Relaxed surfaces of ScNiC2 (P4/nmm)

Miller indices refer to the conventional cell with roughly a = 3.4 Å, c = 7.1 Å. A slab's termination, or an adsorbate's site, needn't be the most stable one. Unless it was free, the lattice is the bulk crystal's, which may come from another functional.

A (001) slab (4 C, 2 Ni and 2 Sc atoms), relaxed in r2SCAN:
8
Lattice="3.3466 0 0 0 3.3466 0 0 0 20.0291" pbc="T T F"
C 2.51 2.51 7.403
Sc 0.837 0.837 7.63
C 2.51 2.51 8.781
Ni 2.51 0.837 10.015
Ni 0.837 2.51 10.015
C 0.837 0.837 11.248
Sc 2.51 2.51 12.399
C 0.837 0.837 12.626

A (001) slab with H added as an adsorbate (16 C, 1 H, 8 Ni and 8 Sc atoms), relaxed in r2SCAN with the first 20 atoms held:
33
Lattice="6.6932 0 0 0 6.6932 0 0 0 20.0291" pbc="T T F"
C 2.51 2.51 6.153
C 5.857 2.51 6.153
C 2.51 5.857 6.153
C 5.857 5.857 6.153
Sc 0.837 0.837 6.38
Sc 4.183 0.837 6.38
Sc 0.837 4.183 6.38
Sc 4.183 4.183 6.38
C 2.51 2.51 7.531
C 5.857 2.51 7.531
C 2.51 5.857 7.531
C 5.857 5.857 7.531
Ni 2.51 0.837 8.765
Ni 5.857 0.837 8.765
Ni 0.837 2.51 8.765
Ni 4.183 2.51 8.765
Ni 2.51 4.183 8.765
Ni 5.857 4.183 8.765
Ni 0.837 5.857 8.765
Ni 4.183 5.857 8.765
C 4.183 0.816 10.001
C 0.837 0.884 10.011
C 0.837 4.171 9.986
C 4.183 4.167 9.999
Sc 2.55 2.504 11.075
Sc 5.816 2.504 11.075
Sc 2.508 5.822 11.136
Sc 5.858 5.822 11.136
C 4.183 0.804 11.379
C 0.837 4.136 11.36
C 4.183 4.152 11.381
C 0.837 0.716 11.45
H 0.837 1.549 12.201

A (001) slab with H added as an adsorbate (16 C, 1 H, 8 Ni and 8 Sc atoms), relaxed in r2SCAN with the first 20 atoms held:
33
Lattice="6.6932 0 0 0 6.6932 0 0 0 20.0291" pbc="T T F"
C 2.51 2.51 6.153
C 5.857 2.51 6.153
C 2.51 5.857 6.153
C 5.857 5.857 6.153
Sc 0.837 0.837 6.38
Sc 4.183 0.837 6.38
Sc 0.837 4.183 6.38
Sc 4.183 4.183 6.38
C 2.51 2.51 7.531
C 5.857 2.51 7.531
C 2.51 5.857 7.531
C 5.857 5.857 7.531
Ni 2.51 0.837 8.765
Ni 5.857 0.837 8.765
Ni 0.837 2.51 8.765
Ni 4.183 2.51 8.765
Ni 2.51 4.183 8.765
Ni 5.857 4.183 8.765
Ni 0.837 5.857 8.765
Ni 4.183 5.857 8.765
C 0.837 0.837 10.033
C 4.183 0.837 10.002
C 0.837 4.183 10.002
C 4.183 4.183 10.002
Sc 2.534 2.534 11.086
Sc 5.832 2.534 11.086
Sc 2.534 5.832 11.086
Sc 5.832 5.832 11.086
C 0.837 0.837 11.45
C 4.183 0.837 11.381
C 0.837 4.183 11.381
C 4.183 4.183 11.387
H 0.837 0.837 12.53

A (001) slab with CO added as an adsorbate (17 C, 8 Ni, 1 O and 8 Sc atoms), relaxed in r2SCAN with the first 20 atoms held:
34
Lattice="6.6932 0 0 0 6.6932 0 0 0 20.0291" pbc="T T F"
C 2.51 2.51 6.153
C 5.857 2.51 6.153
C 2.51 5.857 6.153
C 5.857 5.857 6.153
Sc 0.837 0.837 6.38
Sc 4.183 0.837 6.38
Sc 0.837 4.183 6.38
Sc 4.183 4.183 6.38
C 2.51 2.51 7.531
C 5.857 2.51 7.531
C 2.51 5.857 7.531
C 5.857 5.857 7.531
Ni 2.51 0.837 8.765
Ni 5.857 0.837 8.765
Ni 0.837 2.51 8.765
Ni 4.183 2.51 8.765
Ni 2.51 4.183 8.765
Ni 5.857 4.183 8.765
Ni 0.837 5.857 8.765
Ni 4.183 5.857 8.765
C 0.869 0.775 9.975
C 4.176 0.843 9.96
C 0.865 4.195 9.972
C 4.158 4.221 9.995
Sc 2.54 2.573 11.062
Sc 2.535 5.863 11.102
Sc 5.86 5.863 11.219
C 4.162 0.89 11.321
C 0.826 4.194 11.341
C 0.846 0.961 11.36
C 4.204 4.203 11.372
Sc 5.841 2.591 11.685
C 0.072 0.665 12.539
O 6.492 1.602 13.386

A (001) slab with CO added as an adsorbate (17 C, 8 Ni, 1 O and 8 Sc atoms), relaxed in r2SCAN with the first 20 atoms held:
34
Lattice="6.6932 0 0 0 6.6932 0 0 0 20.0291" pbc="T T F"
C 2.51 2.51 6.153
C 5.857 2.51 6.153
C 2.51 5.857 6.153
C 5.857 5.857 6.153
Sc 0.837 0.837 6.38
Sc 4.183 0.837 6.38
Sc 0.837 4.183 6.38
Sc 4.183 4.183 6.38
C 2.51 2.51 7.531
C 5.857 2.51 7.531
C 2.51 5.857 7.531
C 5.857 5.857 7.531
Ni 2.51 0.837 8.765
Ni 5.857 0.837 8.765
Ni 0.837 2.51 8.765
Ni 4.183 2.51 8.765
Ni 2.51 4.183 8.765
Ni 5.857 4.183 8.765
Ni 0.837 5.857 8.765
Ni 4.183 5.857 8.765
C 0.819 0.837 10.006
C 4.189 0.837 9.969
C 0.842 4.183 9.974
C 4.193 4.183 9.984
Sc 2.568 2.557 11.099
Sc 5.821 2.559 11.095
Sc 2.568 5.81 11.099
Sc 5.821 5.808 11.095
C 4.192 0.837 11.348
C 0.848 4.183 11.353
C 4.194 4.183 11.381
C 0.901 0.837 11.469
C 0.433 0.837 12.686
O 0.203 0.837 13.852

A (001) slab with CO added as an adsorbate (17 C, 8 Ni, 1 O and 8 Sc atoms), relaxed in r2SCAN with the first 20 atoms held:
34
Lattice="6.6932 0 0 0 6.6932 0 0 0 20.0291" pbc="T T F"
C 2.51 2.51 6.153
C 5.857 2.51 6.153
C 2.51 5.857 6.153
C 5.857 5.857 6.153
Sc 0.837 0.837 6.38
Sc 4.183 0.837 6.38
Sc 0.837 4.183 6.38
Sc 4.183 4.183 6.38
C 2.51 2.51 7.531
C 5.857 2.51 7.531
C 2.51 5.857 7.531
C 5.857 5.857 7.531
Ni 2.51 0.837 8.765
Ni 5.857 0.837 8.765
Ni 0.837 2.51 8.765
Ni 4.183 2.51 8.765
Ni 2.51 4.183 8.765
Ni 5.857 4.183 8.765
Ni 0.837 5.857 8.765
Ni 4.183 5.857 8.765
C 0.852 0.85 10.007
C 4.17 0.85 10.007
C 0.852 4.168 10.006
C 4.17 4.169 10.006
Sc 2.51 2.509 11.153
Sc 5.856 2.509 11.153
Sc 2.51 5.855 11.153
Sc 5.857 5.856 11.206
C 0.812 0.811 11.38
C 4.207 0.811 11.379
C 0.812 4.205 11.379
C 4.207 4.206 11.379
C 2.503 2.477 13.466
O 2.495 2.447 14.599

A (001) slab (16 C, 8 Ni and 8 Sc atoms), relaxed in r2SCAN with the first 20 atoms held:
32
Lattice="6.6932 0 0 0 6.6932 0 0 0 20.0291" pbc="T T F"
C 2.51 2.51 6.153
C 5.857 2.51 6.153
C 2.51 5.857 6.153
C 5.857 5.857 6.153
Sc 0.837 0.837 6.38
Sc 4.183 0.837 6.38
Sc 0.837 4.183 6.38
Sc 4.183 4.183 6.38
C 2.51 2.51 7.531
C 5.857 2.51 7.531
C 2.51 5.857 7.531
C 5.857 5.857 7.531
Ni 2.51 0.837 8.765
Ni 5.857 0.837 8.765
Ni 0.837 2.51 8.765
Ni 4.183 2.51 8.765
Ni 2.51 4.183 8.765
Ni 5.857 4.183 8.765
Ni 0.837 5.857 8.765
Ni 4.183 5.857 8.765
C 0.838 0.834 10.003
C 4.183 0.836 10.004
C 0.838 4.183 10.004
C 4.182 4.184 10.003
Sc 2.51 2.509 11.151
Sc 5.856 2.51 11.153
Sc 2.51 5.856 11.15
Sc 5.856 5.854 11.151
C 0.837 0.835 11.379
C 4.183 0.836 11.379
C 0.837 4.182 11.38
C 4.183 4.183 11.38

A (001) slab (16 C, 8 Ni and 8 Sc atoms), relaxed in HSE06+D4 with the first 20 atoms held:
32
Lattice="6.6932 0 0 0 6.6932 0 0 0 20.0291" pbc="T T F"
C 2.51 2.51 6.153
C 5.857 2.51 6.153
C 2.51 5.857 6.153
C 5.857 5.857 6.153
Sc 0.837 0.837 6.38
Sc 4.183 0.837 6.38
Sc 0.837 4.183 6.38
Sc 4.183 4.183 6.38
C 2.51 2.51 7.531
C 5.857 2.51 7.531
C 2.51 5.857 7.531
C 5.857 5.857 7.531
Ni 2.51 0.837 8.765
Ni 5.857 0.837 8.765
Ni 0.837 2.51 8.765
Ni 4.183 2.51 8.765
Ni 2.51 4.183 8.765
Ni 5.857 4.183 8.765
Ni 0.837 5.857 8.765
Ni 4.183 5.857 8.765
C 0.837 0.837 9.974
C 4.183 0.837 9.974
C 0.837 4.183 9.974
C 4.183 4.183 9.974
Sc 2.51 2.51 11.106
Sc 5.857 2.51 11.106
Sc 2.51 5.857 11.106
Sc 5.857 5.857 11.106
C 0.837 0.837 11.339
C 4.183 0.837 11.339
C 0.837 4.183 11.339
C 4.183 4.183 11.339

A (001) slab with H added as an adsorbate (16 C, 1 H, 8 Ni and 8 Sc atoms), relaxed in HSE06+D4 with the first 20 atoms held:
33
Lattice="6.6932 0 0 0 6.6932 0 0 0 20.0291" pbc="T T F"
C 2.51 2.51 6.153
C 5.857 2.51 6.153
C 2.51 5.857 6.153
C 5.857 5.857 6.153
Sc 0.837 0.837 6.38
Sc 4.183 0.837 6.38
Sc 0.837 4.183 6.38
Sc 4.183 4.183 6.38
C 2.51 2.51 7.531
C 5.857 2.51 7.531
C 2.51 5.857 7.531
C 5.857 5.857 7.531
Ni 2.51 0.837 8.765
Ni 5.857 0.837 8.765
Ni 0.837 2.51 8.765
Ni 4.183 2.51 8.765
Ni 2.51 4.183 8.765
Ni 5.857 4.183 8.765
Ni 0.837 5.857 8.765
Ni 4.183 5.857 8.765
C 4.183 0.825 9.978
C 0.837 0.891 9.999
C 0.837 4.164 9.964
C 4.183 4.168 9.979
Sc 2.543 2.498 11.036
Sc 5.823 2.498 11.036
Sc 2.501 5.837 11.102
Sc 5.865 5.837 11.102
C 4.183 0.81 11.346
C 0.837 4.134 11.325
C 4.183 4.159 11.342
C 0.837 0.716 11.436
H 0.837 1.548 12.191

A (001) slab with CO added as an adsorbate (17 C, 8 Ni, 1 O and 8 Sc atoms), relaxed in HSE06+D4 with the first 20 atoms held:
34
Lattice="6.6932 0 0 0 6.6932 0 0 0 20.0291" pbc="T T F"
C 2.51 2.51 6.153
C 5.857 2.51 6.153
C 2.51 5.857 6.153
C 5.857 5.857 6.153
Sc 0.837 0.837 6.38
Sc 4.183 0.837 6.38
Sc 0.837 4.183 6.38
Sc 4.183 4.183 6.38
C 2.51 2.51 7.531
C 5.857 2.51 7.531
C 2.51 5.857 7.531
C 5.857 5.857 7.531
Ni 2.51 0.837 8.765
Ni 5.857 0.837 8.765
Ni 0.837 2.51 8.765
Ni 4.183 2.51 8.765
Ni 2.51 4.183 8.765
Ni 5.857 4.183 8.765
Ni 0.837 5.857 8.765
Ni 4.183 5.857 8.765
C 4.169 0.837 9.938
C 0.871 0.786 9.952
C 0.886 4.205 9.952
C 4.14 4.232 9.971
Sc 2.531 2.563 11.023
Sc 2.527 5.872 11.05
Sc 5.854 5.87 11.211
C 4.156 0.884 11.288
C 0.835 0.951 11.331
C 0.822 4.204 11.306
C 4.205 4.199 11.329
Sc 5.845 2.591 11.592
C 0.037 0.691 12.499
O 6.469 1.653 13.314

A (001) slab with CO added as an adsorbate (17 C, 8 Ni, 1 O and 8 Sc atoms), relaxed in HSE06+D4 with the first 20 atoms held:
34
Lattice="6.6932 0 0 0 6.6932 0 0 0 20.0291" pbc="T T F"
C 2.51 2.51 6.153
C 5.857 2.51 6.153
C 2.51 5.857 6.153
C 5.857 5.857 6.153
Sc 0.837 0.837 6.38
Sc 4.183 0.837 6.38
Sc 0.837 4.183 6.38
Sc 4.183 4.183 6.38
C 2.51 2.51 7.531
C 5.857 2.51 7.531
C 2.51 5.857 7.531
C 5.857 5.857 7.531
Ni 2.51 0.837 8.765
Ni 5.857 0.837 8.765
Ni 0.837 2.51 8.765
Ni 4.183 2.51 8.765
Ni 2.51 4.183 8.765
Ni 5.857 4.183 8.765
Ni 0.837 5.857 8.765
Ni 4.183 5.857 8.765
C 0.829 0.837 9.992
C 4.19 0.837 9.957
C 0.844 4.183 9.959
C 4.189 4.183 9.972
Sc 2.564 2.553 11.059
Sc 5.821 2.558 11.055
Sc 2.564 5.813 11.059
Sc 5.821 5.809 11.055
C 4.195 0.837 11.324
C 0.847 4.183 11.327
C 0.884 0.837 11.449
C 4.194 4.183 11.351
C 0.533 0.837 12.692
O 0.333 0.837 13.856
